Relaxed crystal structures

LiBiPd2O4 (P4/nmm), relaxed in r2SCAN:
{"group": "P4/nmm", "origin": 2, "cell": {"a": 6.909, "c": 4.36}, "sites": [["Li", "2a", 0.75, 0.25, 0], ["Bi", "2c", 0.25, 0.25, -0.0106], ["Pd", "4e", 0, 0, 0.5], ["O", "8i", 0.25, 0.5238, 0.2622]]}

Li2PdGeO4 (P4/nmm), no spin, relaxed in r2SCAN:
{"group": "P4/nmm", "origin": 2, "cell": {"a": 6.719, "c": 4.36}, "sites": [["Li", "4e", 0, 0, 0.5], ["Ge", "2a", 0.75, 0.25, 0], ["Pd", "2c", 0.25, 0.25, 0.1739], ["O", "8i", 0.25, 0.5441, 0.2487]]}

RbLiO (P4/nmm), relaxed in r2SCAN:
{"group": "P4/nmm", "origin": 2, "cell": {"a": 3.54, "c": 7.477}, "sites": [["Li", "2a", 0.75, 0.25, 0], ["O", "2c", 0.25, 0.25, 0.1349], ["Rb", "2c", 0.25, 0.25, 0.6943]]}

RbKLi2O2 (P4/nmm), relaxed in r2SCAN:
{"group": "P4/nmm", "origin": 2, "cell": {"a": 3.532, "c": 13.758}, "sites": [["Li", "2a", 0.75, 0.25, 0], ["Li", "2b", 0.75, 0.25, 0.5], ["O", "2c", 0.25, 0.25, 0.0737], ["O", "2c", 0.25, 0.25, 0.5739], ["K", "2c", 0.25, 0.25, 0.8479], ["Rb", "2c", 0.25, 0.25, 0.3342]]}

RbNaLi2O2 (P4/nmm), relaxed in r2SCAN:
{"group": "P4/nmm", "origin": 2, "cell": {"a": 3.412, "c": 13.502}, "sites": [["Li", "2a", 0.75, 0.25, 0], ["Li", "2b", 0.75, 0.25, 0.5], ["O", "2c", 0.25, 0.25, 0.0767], ["O", "2c", 0.25, 0.25, 0.5775], ["Na", "2c", 0.25, 0.25, 0.8635], ["Rb", "2c", 0.25, 0.25, 0.3247]]}

KNaLi2O2 (P4/nmm), relaxed in r2SCAN:
{"group": "P4/nmm", "origin": 2, "cell": {"a": 3.444, "c": 11.653}, "sites": [["Li", "4f", 0.75, 0.25, 0.2765], ["K", "2c", 0.25, 0.25, 0.0934], ["O", "2c", 0.25, 0.25, 0.8125], ["O", "2c", 0.25, 0.25, 0.3646], ["Na", "2c", 0.25, 0.25, 0.5641]]}

KNaLi2O2 (P4/nmm), relaxed in r2SCAN:
{"group": "P4/nmm", "origin": 2, "cell": {"a": 3.457, "c": 11.654}, "sites": [["Li", "2a", 0.75, 0.25, 0], ["Li", "2b", 0.75, 0.25, 0.5], ["O", "2c", 0.25, 0.25, 0.0869], ["O", "2c", 0.25, 0.25, 0.5901], ["Na", "2c", 0.25, 0.25, 0.8398], ["K", "2c", 0.25, 0.25, 0.3205]]}

K2Li4O3 (P4/nmm), relaxed in r2SCAN:
{"group": "P4/nmm", "origin": 2, "cell": {"a": 3.402, "c": 17.766}, "sites": [["Li", "2a", 0.75, 0.25, 0], ["Li", "2b", 0.75, 0.25, 0.5], ["Li", "4f", 0.75, 0.25, 0.3733], ["O", "2c", 0.25, 0.25, 0.0595], ["O", "2c", 0.25, 0.25, 0.6877], ["O", "2c", 0.25, 0.25, 0.436], ["K", "2c", 0.25, 0.25, 0.8777], ["K", "2c", 0.25, 0.25, 0.2493]]}

Rb2NaLiO2 (P4/nmm), relaxed in r2SCAN:
{"group": "P4/nmm", "origin": 2, "cell": {"a": 3.771, "c": 13.918}, "sites": [["Li", "2a", 0.75, 0.25, 0], ["Na", "2b", 0.75, 0.25, 0.5], ["O", "2c", 0.25, 0.25, 0.0684], ["O", "2c", 0.25, 0.25, 0.5983], ["Rb", "2c", 0.25, 0.25, 0.8471], ["Rb", "2c", 0.25, 0.25, 0.3193]]}
